Relaxed structures from a DFT study of GaEt3 adsorbed on Si0.5Ge0.5(100)-(2×1), with one Cl on each dimer atom

They can include metastable forms and reference structures, such as a clean host or a free molecule. Learned potentials proposed many of the starting structures, and made any amorphous part.

A slab (C6Cl8GaGe28H31Si28), relaxed in r2SCAN+rVV10 with the first 32 atoms held:
102
Lattice="11.0667 0 0 0 11.0667 0 0 0 32" pbc="T T F"
H 3.596 0.844 5.008
H 9.13 0.837 5.006
H 4.705 1.918 5.013
H 10.255 1.961 5.027
H 0.814 3.579 5.035
H 6.37 3.603 5.013
H 1.926 4.693 5.019
H 7.489 4.716 5.039
H 9.122 6.337 5.039
H 3.593 6.367 5
H 4.722 7.495 5.027
H 10.248 7.492 5.04
H 0.82 9.111 5.042
H 6.348 9.117 5.04
H 1.931 10.231 5.012
H 7.464 10.232 5.009
Ge 2.767 0 5.954
Ge 8.3 0 5.954
Si 0 2.767 5.954
Ge 5.533 2.767 5.954
Ge 2.767 5.533 5.954
Si 8.3 5.533 5.954
Si 0 8.3 5.954
Si 5.533 8.3 5.954
Si 1.383 1.383 7.337
Ge 6.917 1.383 7.337
Si 4.15 4.15 7.337
Ge 9.683 4.15 7.337
Si 1.383 6.917 7.337
Si 6.917 6.917 7.337
Ge 4.15 9.683 7.337
Ge 9.683 9.683 7.337
Si 2.725 2.805 8.668
Si 0.047 5.513 8.696
Ge 5.535 5.533 8.718
Ge 2.752 8.281 8.734
Si 8.258 8.302 8.681
Si 5.546 11.049 8.709
Ge 0.001 0.044 8.758
Ge 8.331 2.742 8.777
Ge 4.114 1.383 9.987
Ge 9.661 6.897 9.985
Si 1.365 4.127 10.121
Si 6.936 4.159 10.058
Si 1.403 9.703 10.06
Si 9.714 1.403 10.216
Ge 4.159 6.924 10.209
Ge 6.904 9.666 10.155
Ge 5.537 2.773 11.369
Si 8.281 5.536 11.366
Ge 11.057 8.32 11.364
Si 2.771 11.057 11.377
Si 0.034 2.768 11.567
Ge 2.724 5.493 11.592
Si 5.533 8.311 11.625
Ge 8.334 11.065 11.612
Si 1.434 1.297 12.824
Si 6.964 6.841 12.827
Ge 6.832 1.416 12.933
Ge 4.218 4.1 12.931
Ge 9.651 4.232 12.863
Ge 1.292 6.966 12.926
Si 9.778 9.636 12.885
Si 4.105 9.772 12.852
Si 5.011 0.452 14.139
Ge 3.266 2.188 14.112
Ge 7.761 3.328 14.133
Si 6.039 5.095 14.118
Ge 8.804 7.784 14.053
Ge 2.253 8.879 14.098
Si 0.483 10.609 14.082
Si 10.541 6.04 14.155
Cl 11.037 0.073 15.99
Cl 5.572 5.616 16.039
Cl 8.09 8.411 16.02
Cl 2.704 2.702 16.135
Cl 10.983 5.55 16.088
Cl 2.788 8.385 16.133
Cl 5.483 11.036 16.069
Cl 8.267 2.866 16.181
H 0.023 8.323 17.421
H 8.399 11.04 17.44
H 8.343 5.812 18.03
C 10.914 8.358 18.503
C 8.314 11.056 18.529
H 6.111 6.95 18.597
H 6.798 9.506 18.67
H 7.658 0.827 18.785
Ga 8.967 8.153 18.772
H 0.169 9.357 18.814
H 9.307 0.224 18.922
H 0.367 6.277 18.917
C 8.176 6.352 18.97
H 1.75 7.367 18.955
C 7.796 9.724 19.067
C 0.686 7.284 19.198
C 6.688 6.368 19.321
H 6.253 5.364 19.352
H 8.742 5.794 19.724
H 7.659 9.784 20.155
H 6.513 6.827 20.297
H 0.6 7.348 20.285

A slab (C6Cl8GaGe28H31Si28), relaxed in r2SCAN+rVV10 with the first 32 atoms held:
102
Lattice="11.0667 0 0 0 11.0667 0 0 0 32" pbc="T T F"
H 3.596 0.844 5.008
H 9.13 0.837 5.006
H 4.705 1.918 5.013
H 10.255 1.961 5.027
H 0.814 3.579 5.035
H 6.37 3.603 5.013
H 1.926 4.693 5.019
H 7.489 4.716 5.039
H 9.122 6.337 5.039
H 3.593 6.367 5
H 4.722 7.495 5.027
H 10.248 7.492 5.04
H 0.82 9.111 5.042
H 6.348 9.117 5.04
H 1.931 10.231 5.012
H 7.464 10.232 5.009
Ge 2.767 0 5.954
Ge 8.3 0 5.954
Si 0 2.767 5.954
Ge 5.533 2.767 5.954
Ge 2.767 5.533 5.954
Si 8.3 5.533 5.954
Si 0 8.3 5.954
Si 5.533 8.3 5.954
Si 1.383 1.383 7.337
Ge 6.917 1.383 7.337
Si 4.15 4.15 7.337
Ge 9.683 4.15 7.337
Si 1.383 6.917 7.337
Si 6.917 6.917 7.337
Ge 4.15 9.683 7.337
Ge 9.683 9.683 7.337
Si 2.725 2.804 8.669
Si 0.047 5.513 8.696
Ge 5.536 5.533 8.719
Ge 2.754 8.28 8.733
Si 8.258 8.301 8.682
Si 5.545 11.048 8.709
Ge 0.001 0.045 8.758
Ge 8.331 2.744 8.778
Ge 4.113 1.382 9.988
Ge 9.66 6.896 9.985
Si 1.365 4.126 10.121
Si 6.936 4.16 10.061
Si 1.405 9.703 10.056
Si 9.713 1.405 10.216
Ge 4.16 6.923 10.209
Ge 6.902 9.665 10.155
Ge 5.536 2.772 11.37
Si 8.281 5.537 11.372
Ge 11.06 8.32 11.357
Si 2.77 11.056 11.378
Si 0.033 2.77 11.568
Ge 2.726 5.492 11.592
Si 5.533 8.31 11.628
Ge 8.333 11.066 11.609
Si 1.432 1.298 12.824
Si 6.962 6.841 12.835
Ge 6.829 1.414 12.932
Ge 4.218 4.099 12.934
Ge 9.651 4.232 12.869
Ge 1.292 6.967 12.921
Si 9.779 9.634 12.874
Si 4.103 9.77 12.854
Si 5.009 0.45 14.139
Ge 3.263 2.187 14.113
Ge 7.761 3.321 14.138
Si 6.038 5.094 14.126
Ge 8.808 7.789 14.051
Ge 2.246 8.88 14.098
Si 0.479 10.607 14.076
Si 10.544 6.045 14.155
Cl 11.051 0.048 15.995
Cl 5.555 5.642 16.036
Cl 8.157 8.475 16.02
Cl 2.699 2.698 16.136
Cl 10.996 5.57 16.089
Cl 2.74 8.403 16.147
Cl 5.467 11.017 16.068
Cl 8.285 2.818 16.172
H 8.277 5.526 17.534
H 5.59 8.21 17.556
H 10.832 8.311 17.94
C 8.291 5.742 18.608
C 5.622 8.356 18.639
H 7.185 9.865 18.628
H 9.748 10.546 18.595
Ga 8.53 7.694 18.796
C 10.345 8.47 18.91
H 4.799 9.031 18.894
H 10.38 5.2 18.95
H 7.301 5.449 18.973
H 9.269 3.84 19.09
H 5.399 7.388 19.096
C 6.979 8.893 19.09
C 9.381 4.911 19.287
C 10.363 9.954 19.279
H 0.305 10.378 19.261
H 10.939 7.89 19.625
H 6.967 9.092 20.17
H 9.96 10.121 20.281
H 9.368 5.039 20.372

A slab (C6Cl8GaGe28H31Si28), relaxed in r2SCAN+rVV10 with the first 32 atoms held:
102
Lattice="11.0667 0 0 0 11.0667 0 0 0 32" pbc="T T F"
H 3.596 0.844 5.008
H 9.13 0.837 5.006
H 4.705 1.918 5.013
H 10.255 1.961 5.027
H 0.814 3.579 5.035
H 6.37 3.603 5.013
H 1.926 4.693 5.019
H 7.489 4.716 5.039
H 9.122 6.337 5.039
H 3.593 6.367 5
H 4.722 7.495 5.027
H 10.248 7.492 5.04
H 0.82 9.111 5.042
H 6.348 9.117 5.04
H 1.931 10.231 5.012
H 7.464 10.232 5.009
Ge 2.767 0 5.954
Ge 8.3 0 5.954
Si 0 2.767 5.954
Ge 5.533 2.767 5.954
Ge 2.767 5.533 5.954
Si 8.3 5.533 5.954
Si 0 8.3 5.954
Si 5.533 8.3 5.954
Si 1.383 1.383 7.337
Ge 6.917 1.383 7.337
Si 4.15 4.15 7.337
Ge 9.683 4.15 7.337
Si 1.383 6.917 7.337
Si 6.917 6.917 7.337
Ge 4.15 9.683 7.337
Ge 9.683 9.683 7.337
Si 2.725 2.805 8.668
Si 0.048 5.513 8.697
Ge 5.536 5.533 8.717
Ge 2.753 8.281 8.734
Si 8.259 8.3 8.682
Si 5.545 11.048 8.71
Ge 0.002 0.044 8.757
Ge 8.331 2.742 8.778
Ge 4.113 1.384 9.987
Ge 9.66 6.895 9.986
Si 1.366 4.125 10.122
Si 6.935 4.16 10.057
Si 1.402 9.702 10.059
Si 9.714 1.402 10.215
Ge 4.161 6.923 10.208
Ge 6.905 9.664 10.155
Ge 5.535 2.776 11.368
Si 8.281 5.533 11.369
Ge 11.056 8.319 11.362
Si 2.769 11.057 11.376
Si 0.033 2.767 11.567
Ge 2.728 5.492 11.592
Si 5.536 8.307 11.627
Ge 8.336 11.063 11.61
Si 1.432 1.296 12.825
Si 6.966 6.838 12.834
Si 4.105 9.77 12.846
Ge 6.832 1.417 12.924
Ge 4.22 4.101 12.936
Ge 9.651 4.227 12.865
Ge 1.294 6.965 12.921
Si 9.778 9.632 12.885
Si 5.013 0.452 14.128
Ge 3.266 2.185 14.11
Ge 7.761 3.319 14.138
Si 6.041 5.093 14.13
Ge 8.812 7.778 14.058
Ge 2.255 8.879 14.094
Si 0.482 10.605 14.082
Si 10.551 6.033 14.153
Cl 11.029 0.054 15.995
Cl 5.562 5.622 16.047
Cl 8.101 8.376 16.032
Cl 2.709 2.679 16.139
Cl 11.017 5.532 16.077
Cl 2.801 8.394 16.127
Cl 5.493 11.042 16.056
Cl 8.272 2.817 16.176
H 0.092 8.332 17.453
H 8.358 5.716 17.609
H 8.462 10.883 17.845
C 10.981 8.324 18.535
H 6.218 9.904 18.617
C 8.277 5.732 18.698
H 6.825 7.342 18.814
Ga 9.042 8.602 18.798
C 8.32 10.446 18.841
H 0.2 7.322 18.87
H 0.518 10.394 18.88
H 7.584 4.931 18.977
H 1.849 9.248 18.992
H 9.26 5.464 19.092
H 6.457 0.481 19.207
C 7.82 7.1 19.202
C 0.785 9.386 19.209
C 6.851 10.527 19.255
H 8.942 11.052 19.51
H 7.704 7.081 20.294
H 0.674 9.369 20.296
H 6.703 10.171 20.277

A slab (C6Cl8GaGe28H31Si28), relaxed in r2SCAN+rVV10 with the first 32 atoms held:
102
Lattice="11.0667 0 0 0 11.0667 0 0 0 32" pbc="T T F"
H 3.596 0.844 5.008
H 9.13 0.837 5.006
H 4.705 1.918 5.013
H 10.255 1.961 5.027
H 0.814 3.579 5.035
H 6.37 3.603 5.013
H 1.926 4.693 5.019
H 7.489 4.716 5.039
H 9.122 6.337 5.039
H 3.593 6.367 5
H 4.722 7.495 5.027
H 10.248 7.492 5.04
H 0.82 9.111 5.042
H 6.348 9.117 5.04
H 1.931 10.231 5.012
H 7.464 10.232 5.009
Ge 2.767 0 5.954
Ge 8.3 0 5.954
Si 0 2.767 5.954
Ge 5.533 2.767 5.954
Ge 2.767 5.533 5.954
Si 8.3 5.533 5.954
Si 0 8.3 5.954
Si 5.533 8.3 5.954
Si 1.383 1.383 7.337
Ge 6.917 1.383 7.337
Si 4.15 4.15 7.337
Ge 9.683 4.15 7.337
Si 1.383 6.917 7.337
Si 6.917 6.917 7.337
Ge 4.15 9.683 7.337
Ge 9.683 9.683 7.337
Si 2.725 2.804 8.669
Si 0.048 5.513 8.697
Ge 5.536 5.533 8.717
Ge 2.752 8.281 8.735
Si 8.258 8.302 8.682
Si 5.545 11.049 8.71
Ge 0.002 0.044 8.758
Ge 8.331 2.742 8.777
Ge 4.113 1.382 9.99
Ge 9.66 6.896 9.986
Si 1.366 4.126 10.122
Si 6.936 4.159 10.058
Si 1.402 9.703 10.06
Si 9.715 1.402 10.215
Ge 4.161 6.924 10.208
Ge 6.904 9.666 10.156
Ge 5.537 2.775 11.371
Si 8.281 5.533 11.367
Ge 11.056 8.32 11.364
Si 2.769 11.055 11.381
Ge 8.334 0 11.612
Si 0.034 2.766 11.567
Ge 2.729 5.492 11.591
Si 5.534 8.31 11.627
Si 1.434 1.297 12.827
Si 6.966 6.84 12.829
Ge 6.833 1.419 12.932
Ge 4.22 4.102 12.935
Ge 9.652 4.228 12.864
Ge 1.298 6.967 12.92
Si 9.777 9.637 12.886
Si 4.105 9.77 12.855
Ge 8.814 7.777 14.047
Si 5.014 0.451 14.136
Ge 3.267 2.187 14.115
Ge 7.76 3.33 14.139
Si 6.038 5.1 14.128
Si 10.551 6.038 14.146
Ge 2.25 8.879 14.103
Si 0.482 10.606 14.081
Cl 11.03 0.047 15.996
Cl 5.551 5.636 16.041
Cl 8.123 8.291 16.048
Cl 2.7 2.689 16.139
Cl 10.997 5.574 16.084
Cl 5.495 11.025 16.061
Cl 8.277 2.854 16.181
Cl 2.752 8.403 16.151
H 8.34 0.091 17.437
H 5.678 8.453 17.65
H 10.896 8.438 17.952
C 8.37 11.017 18.524
C 5.72 8.396 18.741
H 10.459 0.528 18.804
H 9.881 6.235 18.787
H 7.296 6.902 18.827
Ga 8.626 9.081 18.845
H 7.383 0.258 18.883
H 9.34 1.886 18.879
C 10.451 8.334 18.95
C 9.462 0.829 19.136
H 4.903 7.739 19.057
H 5.494 9.396 19.12
C 7.083 7.9 19.224
H 0.457 6.469 19.381
C 10.508 6.877 19.41
H 11.064 8.969 19.6
H 9.465 0.765 20.227
H 7.071 7.776 20.315
H 10.146 6.768 20.435

A slab (C6Cl8GaGe28H31Si28), relaxed in r2SCAN+rVV10 with the first 32 atoms held:
102
Lattice="11.0667 0 0 0 11.0667 0 0 0 32" pbc="T T F"
H 3.596 0.844 5.008
H 9.13 0.837 5.006
H 4.705 1.918 5.013
H 10.255 1.961 5.027
H 0.814 3.579 5.035
H 6.37 3.603 5.013
H 1.926 4.693 5.019
H 7.489 4.716 5.039
H 9.122 6.337 5.039
H 3.593 6.367 5
H 4.722 7.495 5.027
H 10.248 7.492 5.04
H 0.82 9.111 5.042
H 6.348 9.117 5.04
H 1.931 10.231 5.012
H 7.464 10.232 5.009
Ge 2.767 0 5.954
Ge 8.3 0 5.954
Si 0 2.767 5.954
Ge 5.533 2.767 5.954
Ge 2.767 5.533 5.954
Si 8.3 5.533 5.954
Si 0 8.3 5.954
Si 5.533 8.3 5.954
Si 1.383 1.383 7.337
Ge 6.917 1.383 7.337
Si 4.15 4.15 7.337
Ge 9.683 4.15 7.337
Si 1.383 6.917 7.337
Si 6.917 6.917 7.337
Ge 4.15 9.683 7.337
Ge 9.683 9.683 7.337
Si 2.727 2.803 8.668
Si 0.046 5.514 8.693
Ge 5.538 5.534 8.718
Ge 2.756 8.283 8.732
Si 8.257 8.302 8.685
Si 5.545 11.048 8.712
Ge 0 0.042 8.757
Ge 8.328 2.74 8.776
Ge 4.114 1.383 9.994
Ge 9.663 6.897 9.985
Si 1.365 4.125 10.112
Si 6.939 4.16 10.061
Si 1.405 9.702 10.056
Si 9.695 1.386 10.213
Ge 4.177 6.943 10.205
Ge 6.901 9.667 10.163
Ge 5.543 2.771 11.376
Si 8.279 5.541 11.368
Ge 11.057 8.326 11.357
Si 2.77 11.053 11.383
Si 0.016 2.757 11.537
Ge 2.736 5.509 11.557
Ge 8.329 11.047 11.639
Si 5.547 8.318 11.654
Si 1.397 1.292 12.797
Ge 9.652 4.212 12.839
Ge 4.219 4.133 12.903
Si 7.008 6.861 12.857
Ge 1.308 6.963 12.893
Si 9.757 9.583 12.907
Si 4.104 9.784 12.884
Ge 6.814 1.405 12.965
Ge 3.194 2.257 14.049
Ge 7.757 3.332 14.124
Si 6.044 5.111 14.103
Si 10.563 6.019 14.095
Ge 8.848 7.736 14.149
Ge 2.242 8.873 14.095
Si 0.464 10.594 14.063
Si 4.923 0.532 14.157
H 7.795 10.163 15.627
H 6.498 8.956 15.712
Cl 11.018 0.042 15.992
Cl 11.033 5.522 16.039
Cl 5.594 5.675 16.028
C 8.473 8.145 16.032
Cl 2.59 2.812 16.053
Cl 2.761 8.383 16.14
C 7.455 9.259 16.141
Cl 5.136 0.287 16.182
Cl 8.261 2.869 16.186
H 8.119 7.21 16.479
H 9.434 8.401 16.485
H 7.254 9.536 17.178
H 8.567 5.369 17.983
H 9.327 9.288 18.748
H 6.285 4.652 18.822
C 8.269 5.522 19.026
Cl 5.592 7.706 18.951
Ga 7.74 7.397 19.201
H 7.111 10.493 19.195
H 7.533 3.492 19.271
C 7.187 4.518 19.419
H 9.181 5.38 19.616
C 8.698 9.055 19.615
C 7.82 10.248 19.987
H 8.424 0.071 20.18
H 9.401 8.819 20.422
H 6.899 4.622 20.467
H 7.229 10.046 20.882

A slab (C6Cl8GaGe28H31Si28), relaxed in r2SCAN+rVV10 with the first 32 atoms held:
102
Lattice="11.0667 0 0 0 11.0667 0 0 0 32" pbc="T T F"
H 3.596 0.844 5.008
H 9.13 0.837 5.006
H 4.705 1.918 5.013
H 10.255 1.961 5.027
H 0.814 3.579 5.035
H 6.37 3.603 5.013
H 1.926 4.693 5.019
H 7.489 4.716 5.039
H 9.122 6.337 5.039
H 3.593 6.367 5
H 4.722 7.495 5.027
H 10.248 7.492 5.04
H 0.82 9.111 5.042
H 6.348 9.117 5.04
H 1.931 10.231 5.012
H 7.464 10.232 5.009
Ge 2.767 0 5.954
Ge 8.3 0 5.954
Si 0 2.767 5.954
Ge 5.533 2.767 5.954
Ge 2.767 5.533 5.954
Si 8.3 5.533 5.954
Si 0 8.3 5.954
Si 5.533 8.3 5.954
Si 1.383 1.383 7.337
Ge 6.917 1.383 7.337
Si 4.15 4.15 7.337
Ge 9.683 4.15 7.337
Si 1.383 6.917 7.337
Si 6.917 6.917 7.337
Ge 4.15 9.683 7.337
Ge 9.683 9.683 7.337
Si 2.727 2.805 8.668
Si 0.05 5.516 8.693
Ge 5.536 5.534 8.72
Ge 2.752 8.281 8.738
Si 8.258 8.299 8.683
Si 5.544 11.045 8.706
Ge 0.003 0.042 8.758
Ge 8.33 2.744 8.777
Ge 4.114 1.377 9.984
Ge 9.665 6.896 9.985
Si 1.377 4.142 10.117
Si 6.938 4.162 10.062
Si 1.399 9.7 10.068
Si 9.714 1.401 10.21
Ge 4.161 6.925 10.215
Ge 6.887 9.652 10.152
Ge 5.532 2.769 11.361
Si 8.285 5.543 11.369
Ge 11.055 8.315 11.376
Si 2.772 11.054 11.382
Si 0.043 2.782 11.54
Ge 2.737 5.499 11.611
Ge 8.32 11.051 11.586
Si 5.528 8.299 11.65
Si 1.437 1.325 12.799
Ge 9.671 4.229 12.844
Ge 6.83 1.397 12.907
Ge 4.249 4.108 12.939
Si 6.962 6.818 12.851
Si 9.743 9.629 12.876
Si 4.09 9.767 12.881
Ge 1.301 6.979 12.955
Si 0.417 10.675 14.03
Si 5.014 0.453 14.136
Ge 3.274 2.197 14.102
Ge 7.791 3.293 14.087
Si 6.093 5.045 14.148
Ge 8.801 7.772 14.079
Ge 2.173 8.958 14.118
Si 10.545 6.034 14.152
H 5.058 7.486 15.519
H 3.752 6.293 15.624
Cl 10.937 0.192 15.916
C 5.734 5.461 15.939
C 4.718 6.588 16.044
Cl 2.74 2.729 16.137
Cl 8.287 2.822 16.142
Cl 10.995 5.537 16.091
Cl 8.22 8.265 16.119
Cl 5.5 11.019 16.06
Cl 2.407 8.743 16.267
H 5.382 4.533 16.409
H 6.685 5.726 16.413
H 4.535 6.888 17.077
H 2.945 5.074 17.983
H 8.181 5.145 18.057
H 6.549 7.013 18.679
Cl 5.706 2.839 18.897
H 3.292 7.441 18.929
C 3.249 5.255 19.019
Ga 5.179 4.944 19.085
C 8.079 5.516 19.079
H 8.881 6.24 19.244
C 6.709 6.142 19.325
H 1.724 6.777 19.357
C 2.801 6.64 19.487
H 2.776 4.462 19.605
H 8.252 4.663 19.737
H 6.638 6.528 20.349
H 3.025 6.801 20.543
